Relaxed crystal structures

Sr3La2As4 (R-3m), relaxed in r2SCAN:
{"group": "R-3m", "cell": {"a": 4.718, "c": 45.129}, "sites": [["Sr", "3a", 0, 0, 0], ["Sr", "6c", 0, 0, 0.1941], ["La", "6c", 0, 0, 0.4057], ["As", "6c", 0, 0, 0.1156], ["As", "6c", 0, 0, 0.2912]]}

Sr3La2As4 (R3), relaxed in r2SCAN:
{"group": "R3", "cell": {"a": 13.209, "c": 16.249}, "sites": [["Sr", "3a", 0, 0, 0.32], ["Sr", "3a", 0, 0, 0.5765], ["Sr", "3a", 0, 0, 0.8345], ["Sr", "9b", 0.1215, 0.7385, 0.3205], ["Sr", "9b", 0.2874, 0.0826, 0.9013], ["La", "9b", 0.8102, 0.0751, 0.1453], ["La", "9b", 0.619, 0.7419, 0.0677], ["As", "9b", 0.1723, 0.9536, 0.2169], ["As", "9b", 0.1756, 0.2303, 0.9615], ["As", "9b", 0.1702, 0.9531, 0.7216], ["As", "9b", 0.1673, 0.2038, 0.4636]]}

Sr3La2As4 (Cmcm), relaxed in r2SCAN:
{"group": "Cmcm", "cell": {"a": 4.288, "b": 30.545, "c": 8.896}, "sites": [["La", "4a", 0, 0, 0], ["La", "4c", 0, 0.4019, 0.25], ["Sr", "4c", 0, 0.5964, 0.25], ["Sr", "8f", 0, 0.6978, 0.0233], ["As", "8f", 0, 0.108, 0.9912], ["As", "4c", 0, 0.4977, 0.25], ["As", "4c", 0, 0.2369, 0.25]]}

Ca3La2As4 (Cmcm), no spin, relaxed in r2SCAN:
{"group": "Cmcm", "cell": {"a": 4.174, "b": 28.118, "c": 8.813}, "sites": [["La", "4a", 0, 0, 0], ["La", "4c", 0, 0.3861, 0.25], ["Ca", "4c", 0, 0.5945, 0.25], ["Ca", "8f", 0, 0.7018, 0.0494], ["As", "8f", 0, 0.1158, 1.0077], ["As", "4c", 0, 0.4928, 0.25], ["As", "4c", 0, 0.2515, 0.25]]}

Sr3As2 (R-3c), no spin, relaxed in r2SCAN:
{"group": "R-3c", "cell": {"a": 7.902, "c": 20.679}, "sites": [["As", "12c", 0, 0, 0.3552], ["Sr", "18e", 0.2931, 0, 0.25]]}

Sr3La2As4 (C2/m), relaxed in r2SCAN:
{"group": "C2/m", "cell": {"a": 7.767, "b": 13.452, "c": 36.861, "beta": 94.04}, "sites": [["As", "2a", 0, 0, 0], ["Sr", "4i", 0.3274, 0, 0.059], ["Sr", "8j", 0.3658, 0.3461, 0.059], ["As", "4i", 0.693, 0, 0.1031], ["As", "8j", 0.7051, 0.3293, 0.1031], ["La", "4i", 0.0503, 0, 0.1508], ["La", "8j", 0.0503, 0.3333, 0.1508], ["As", "4i", 0.4077, 0, 0.1985], ["As", "8j", 0.3956, 0.3293, 0.1985], ["Sr", "4i", 0.7732, 0, 0.2426], ["Sr", "8j", 0.735, 0.3461, 0.2426], ["As", "4i", 0.1008, 0, 0.3016], ["Sr", "4i", 0.4271, 0, 0.3605], ["Sr", "8j", 0.4666, 0.3466, 0.3604], ["As", "4i", 0.7914, 0, 0.4044], ["As", "8j", 0.8063, 0.3284, 0.4045], ["La", "4i", 0.1515, 0, 0.4529], ["La", "8j", 0.1504, 0.3332, 0.4517], ["As", "2d", 0, 0.5, 0.5], ["As", "4h", 0, 0.1649, 0.5]]}

Sr3La2As4 (P1), relaxed in r2SCAN:
{"group": "P1", "cell": {"a": 7.719, "b": 7.707, "c": 35.902, "alpha": 88.03, "beta": 93.9, "gamma": 119.99}, "sites": [["La", "1a", 0.325, 0, 0], ["La", "1a", -0.0321, 0.2793, -0.0005], ["Sr", "1a", 0.686, 0.6446, 0.0009], ["Sr", "1a", 0.3994, 0.297, 0.1051], ["Sr", "1a", 0.7205, 0.0168, 0.1054], ["Sr", "1a", 0.9979, 0.6153, 0.1035], ["Sr", "1a", 0.6973, 0.6459, 0.2033], ["Sr", "1a", 0.4031, 0.9392, 0.2032], ["Sr", "1a", 0.1104, 0.3531, 0.2034], ["Sr", "1a", 0.3944, -0.0275, 0.3077], ["Sr", "1a", 0.1118, 0.278, 0.3078], ["Sr", "1a", 0.8059, 0.6898, 0.3078], ["Sr", "1a", 0.5101, 0.3136, 0.406], ["Sr", "1a", 0.8016, 0.0206, 0.4058], ["Sr", "1a", 0.0954, 0.6048, 0.4057], ["Sr", "1a", 0.8098, 0.6636, 0.503], ["Sr", "1a", 0.4879, 0.9412, 0.5047], ["Sr", "1a", 0.2102, 0.3432, 0.5049], ["La", "1a", 0.8749, -0.0547, 0.609], ["Sr", "1a", 0.226, 0.6648, 0.6081], ["Sr", "1a", 0.5131, 0.3023, 0.6075], ["As", "1a", 0.0282, -0.0155, 0.0577], ["As", "1a", 0.6808, 0.2987, 0.0484], ["As", "1a", 0.7262, 0.3132, 0.165], ["As", "1a", 0.3822, 0.6443, 0.1407], ["As", "1a", 0.4241, 0.6467, 0.2652], ["As", "1a", 0.0833, -0.0206, 0.2437], ["As", "1a", 0.1236, -0.02, 0.3682], ["As", "1a", 0.7821, 0.313, 0.344], ["As", "1a", 0.8236, 0.3134, 0.4675], ["As", "1a", 0.4798, 0.647, 0.4418], ["As", "1a", 0.5305, 0.6534, 0.5593], ["As", "1a", 0.1763, -0.0212, 0.5496], ["As", "1a", 0.5699, -0.0194, 0.6575], ["As", "1a", 0.2056, 0.2968, 0.6576], ["As", "1a", 0.8887, 0.6414, 0.6577], ["La", "1a", 0.2406, -0.0244, 0.7053], ["La", "1a", 0.9031, 0.3068, 0.7045], ["La", "1a", 0.5666, 0.6384, 0.7051], ["As", "1a", 0.9191, -0.0281, 0.7564], ["As", "1a", 0.5854, 0.3082, 0.7561], ["As", "1a", 0.2543, 0.6419, 0.7562], ["La", "1a", 0.602, -0.0255, 0.8037], ["La", "1a", 0.2661, 0.3059, 0.8037], ["La", "1a", 0.9354, 0.6408, 0.8036], ["As", "1a", 0.2849, -0.0246, 0.8548], ["As", "1a", 0.9495, 0.3058, 0.8547], ["As", "1a", 0.6181, 0.64, 0.8551], ["La", "1a", 0.9642, -0.0288, 0.9019], ["La", "1a", 0.6328, 0.3091, 0.902], ["La", "1a", 0.2988, 0.6406, 0.9031], ["As", "1a", 0.6397, -0.0259, 0.9534], ["As", "1a", 0.3056, 0.3059, 0.9534], ["As", "1a", 0.9986, 0.641, 0.9539]]}

Sr3La2As4 (Cmcm), relaxed in r2SCAN:
{"group": "Cmcm", "cell": {"a": 4.393, "b": 14.696, "c": 18.281}, "sites": [["As", "4a", 0, 0, 0], ["As", "8f", 0, 0.2638, 0.1018], ["As", "4c", 0, 0.5138, 0.25], ["Sr", "4c", 0, 0.1585, 0.25], ["La", "8f", 0, 0.3617, 0.5453], ["Sr", "8f", 0, 0.0914, 0.6489]]}

Sr3La2As4 (Cmc21), relaxed in r2SCAN:
{"group": "Cmc2_1", "cell": {"a": 4.378, "b": 14.78, "c": 18.294}, "sites": [["As", "4a", 0, -0.0107, 0.002], ["As", "4a", 0, 0.2743, 0.1082], ["As", "4a", 0, 0.7338, 0.8929], ["As", "4a", 0, 0.5111, 0.2419], ["Sr", "4a", 0, 0.1597, 0.2493], ["Sr", "4a", 0, 0.634, 0.0498], ["La", "4a", 0, 0.3533, 0.9548], ["La", "4a", 0, 0.9084, 0.1465], ["Sr", "4a", 0, 0.0893, 0.8545]]}

Sr3As2 (Cmcm), no spin, relaxed in r2SCAN:
{"group": "Cmcm", "cell": {"a": 4.445, "b": 14.717, "c": 10.433}, "sites": [["As", "4a", 0, 0, 0], ["As", "4c", 0, 0.2495, 0.25], ["Sr", "4c", 0, 0.8962, 0.25], ["Sr", "8f", 0, 0.6397, 0.4329]]}

Sr3La2As4 (C2/m), relaxed in r2SCAN:
{"group": "C2/m", "cell": {"a": 14.624, "b": 4.41, "c": 72.041, "beta": 93.68}, "sites": [["As", "2a", 0, 0, 0], ["As", "4i", 0.7359, 0, 0.0259], ["As", "4i", 0.4718, 0, 0.0519], ["As", "4i", 0.2077, 0, 0.0778], ["As", "4i", 0.9435, 0, 0.1037], ["As", "4i", 0.6799, 0, 0.1297], ["As", "4i", 0.4149, 0, 0.1554], ["As", "4i", 0.1492, 0, 0.1814], ["As", "4i", 0.8951, 0, 0.207], ["La", "4i", 0.368, 0, 0.013], ["La", "4i", 0.1039, 0, 0.0389], ["La", "4i", 0.8397, 0, 0.0648], ["La", "4i", 0.5758, 0, 0.0907], ["La", "4i", 0.3113, 0, 0.1166], ["La", "4i", 0.0475, 0, 0.1423], ["La", "4i", 0.7821, 0, 0.169], ["La", "4i", 0.515, 0, 0.1931], ["Sr", "4i", 0.2565, 0, 0.2199], ["Sr", "4i", 0.0161, 0, 0.2441], ["As", "4i", 0.6639, 0, 0.2472], ["Sr", "4i", 0.2824, 0, 0.2726], ["As", "4i", 0.9277, 0, 0.281], ["Sr", "4i", 0.5715, 0, 0.2904], ["Sr", "4i", 0.8386, 0, 0.3178], ["As", "4i", 0.1905, 0, 0.3177], ["Sr", "4i", 0.5897, 0, 0.3439], ["As", "4i", 0.953, 0, 0.3542], ["Sr", "4i", 0.3157, 0, 0.364], ["Sr", "4i", 0.068, 0, 0.3906], ["As", "4i", 0.7162, 0, 0.3908], ["Sr", "4i", 0.3336, 0, 0.4172], ["As", "4i", 0.977, 0, 0.4271], ["Sr", "4i", 0.6205, 0, 0.4369], ["Sr", "4i", 0.8857, 0, 0.4635], ["As", "4i", 0.2376, 0, 0.4636], ["Sr", "4i", 0.6371, 0, 0.4901], ["As", "2c", 0, 0, 0.5]]}

Sr3La2As4 (P21/m), relaxed in r2SCAN:
{"group": "P2_1/m", "cell": {"a": 7.857, "b": 4.474, "c": 63.774, "beta": 92.05}, "sites": [["As", "2e", 0.7506, 0.25, 0.0001], ["La", "2e", 0.4252, 0.25, 0.0274], ["La", "2e", 0.9253, 0.75, 0.0274], ["As", "2e", 0.1014, 0.25, 0.055], ["As", "2e", 0.5994, 0.75, 0.0548], ["La", "2e", 0.7754, 0.25, 0.0823], ["La", "2e", 0.2759, 0.75, 0.0824], ["As", "2e", 0.453, 0.25, 0.1101], ["As", "2e", 0.9486, 0.75, 0.1094], ["La", "2e", 0.1239, 0.25, 0.137], ["La", "2e", 0.6282, 0.75, 0.1373], ["As", "2e", 0.808, 0.25, 0.1652], ["As", "2e", 0.2941, 0.75, 0.1641], ["La", "2e", 0.4719, 0.25, 0.1911], ["La", "2e", 0.9804, 0.75, 0.1929], ["As", "2e", 0.1613, 0.25, 0.2246], ["As", "2e", 0.6442, 0.75, 0.2149], ["Sr", "2e", 0.7992, 0.25, 0.242], ["Sr", "2e", 0.364, 0.75, 0.2465], ["As", "2e", 0.7868, 0.75, 0.2787], ["Sr", "2e", 0.0746, 0.25, 0.2837], ["Sr", "2e", 0.5809, 0.25, 0.3004], ["As", "2e", 0.2863, 0.75, 0.3059], ["Sr", "2e", 0.9294, 0.75, 0.3319], ["Sr", "2e", 0.3226, 0.25, 0.3432], ["As", "2e", 0.7204, 0.25, 0.3488], ["As", "2e", 0.1979, 0.75, 0.3736], ["Sr", "2e", 0.5974, 0.75, 0.3791], ["Sr", "2e", 0.9866, 0.25, 0.3902], ["As", "2e", 0.6347, 0.25, 0.4161], ["Sr", "2e", 0.3393, 0.75, 0.4214], ["Sr", "2e", 0.845, 0.75, 0.4398], ["As", "2e", 0.1432, 0.25, 0.4452], ["Sr", "2e", 0.5103, 0.25, 0.4708], ["Sr", "2e", 0.1277, 0.75, 0.4821], ["As", "2e", 0.7307, 0.75, 0.4875]]}

Sr3La2As4 (Pnma), relaxed in r2SCAN:
{"group": "Pnma", "cell": {"a": 23.815, "b": 4.443, "c": 10.923}, "sites": [["Sr", "4c", 0.1742, 0.75, 0.7991], ["As", "4c", 0.119, 0.25, 0.6485], ["La", "4c", 0.0734, 0.75, 0.4939], ["As", "4c", 0.025, 0.25, 0.3295], ["La", "4c", 0.9752, 0.75, 0.159], ["As", "4c", 0.9148, 0.25, 0.9986], ["Sr", "4c", 0.8651, 0.75, 0.8198], ["As", "4c", 0.7807, 0.25, 0.6791], ["Sr", "4c", 0.7725, 0.75, 0.4769]]}

Ca3La2As4 (Pnma), no spin, relaxed in r2SCAN:
{"group": "Pnma", "cell": {"a": 22.045, "b": 4.351, "c": 10.813}, "sites": [["Ca", "4c", 0.1805, 0.75, 0.7899], ["As", "4c", 0.1276, 0.25, 0.6497], ["La", "4c", 0.0816, 0.75, 0.4866], ["As", "4c", 0.0239, 0.25, 0.3253], ["La", "4c", 0.9711, 0.75, 0.1574], ["As", "4c", 0.9013, 0.25, 0.9945], ["Ca", "4c", 0.8644, 0.75, 0.8143], ["As", "4c", 0.7842, 0.25, 0.6662], ["Ca", "4c", 0.761, 0.75, 0.4715]]}

Sr3La2As4 (Pnma), no spin, relaxed in r2SCAN:
{"group": "Pnma", "cell": {"a": 8.316, "b": 15.312, "c": 8.402}, "sites": [["Sr", "4c", 0.2747, 0.25, 0.9936], ["La", "8d", 0.1257, 0.1178, 0.3566], ["Sr", "8d", 0.9593, 0.1062, 0.8354], ["As", "4c", 0.9312, 0.25, 0.1606], ["As", "4c", 0.1339, 0.25, 0.645], ["As", "8d", 0.2219, 0.9544, 0.5457]]}

Sr3La2As4 (P21/c), relaxed in r2SCAN:
{"group": "P2_1/c", "cell": {"a": 8.448, "b": 8.427, "c": 8.39, "beta": 115.74}, "sites": [["Sr", "2d", 0.5, 0, 0.5], ["La", "4e", 0.2561, 0.3653, 0.2601], ["Sr", "4e", 0.1769, 0.8169, 0.064], ["As", "4e", 0.4968, 0.1563, 0.1568], ["As", "4e", 0.9159, 0.5552, 0.1784]]}

Sr3La2As4 (P41212), relaxed in r2SCAN:
{"group": "P4_12_12", "cell": {"a": 8.422, "c": 15.1}, "sites": [["Sr", "4a", 0.1424, 0.1424, 0], ["La", "8b", 0.7829, 0.9991, 0.876], ["Sr", "8b", 0.3155, 0.0247, 0.7798], ["As", "8b", 0.2919, 0.9907, 0.1746], ["As", "8b", 0.4107, 0.3079, 0.3409]]}

Sr3La2As4 (P21), relaxed in r2SCAN:
{"group": "P2_1", "cell": {"a": 8.539, "b": 8.469, "c": 8.302, "beta": 115.12}, "sites": [["La", "2a", 0.503, 0, 0.2593], ["La", "2a", 0.2648, 0.3795, 0.0271], ["Sr", "2a", 0.744, 0.6392, 0.4858], ["Sr", "2a", 0.1653, 0.8161, 0.7973], ["Sr", "2a", 0.8537, 0.2117, 0.6932], ["As", "2a", 0.5045, 0.1711, 0.9229], ["As", "2a", 0.4845, 0.8347, 0.5879], ["As", "2a", 0.9067, 0.5555, 0.9326], ["As", "2a", 0.102, 0.4635, 0.5823]]}

Sr3La2As4 (C2/m), relaxed in r2SCAN:
{"group": "C2/m", "cell": {"a": 14.644, "b": 4.408, "c": 36.056, "beta": 93.23}, "sites": [["Sr", "4i", 0.0666, 0, 0.2804], ["Sr", "4i", 0.1138, 0, 0.5725], ["Sr", "4i", 0.3081, 0, 0.2322], ["Sr", "4i", 0.3315, 0, 0.3375], ["Sr", "4i", 0.3629, 0, 0.5205], ["Sr", "4i", 0.3802, 0, 0.6272], ["La", "4i", 0.1024, 0, 0.0772], ["La", "4i", 0.164, 0, 0.8696], ["La", "4i", 0.3671, 0, 0.026], ["La", "4i", 0.4321, 0, 0.8214], ["As", "2a", 0, 0, 0], ["As", "2c", 0, 0, 0.5], ["As", "4i", 0.0236, 0, 0.6462], ["As", "4i", 0.0527, 0, 0.7937], ["As", "4i", 0.2024, 0, 0.1551], ["As", "4i", 0.2381, 0, 0.4268], ["As", "4i", 0.2647, 0, 0.948], ["As", "4i", 0.2859, 0, 0.7137], ["As", "4i", 0.4692, 0, 0.1033]]}
